Relaxed structures: Li2InAlSeS3

In Li2InAlSeS3, every Li atom was replaced by Na or Ag. Each began in the structure of Li2InAlSeS3, and the atoms and the lattice relaxed within its symmetry.

Li2InAlSeS3 (P1), relaxed in LDA (GPAW):
8
Lattice="-2.8778 2.8029 5.3407 2.7759 -2.7697 5.3423 2.8715 2.771 -5.342" pbc="T T T"
S 4.184 1.328 -1.415
Se 1.299 1.377 1.41
Li 2.873 -0.038 2.742
Al -0.058 2.843 2.69
S -1.39 1.522 3.933
In -0.029 0.047 5.341
Li 2.706 2.749 5.256
S 1.442 1.404 6.748

Ag2InAlSeS3 (P1), relaxed in LDA (GPAW):
8
Lattice="-2.9261 2.8588 5.4675 2.8233 -2.8226 5.4683 2.9123 2.8164 -5.4676" pbc="T T T"
S 4.19 1.368 -1.457
Se 1.317 1.465 1.447
Ag 2.942 -0.038 2.809
Al -0.058 2.897 2.76
S -1.346 1.555 4.039
Ag 2.72 2.786 5.362
In -0.033 0.043 5.466
S 1.455 1.352 6.914
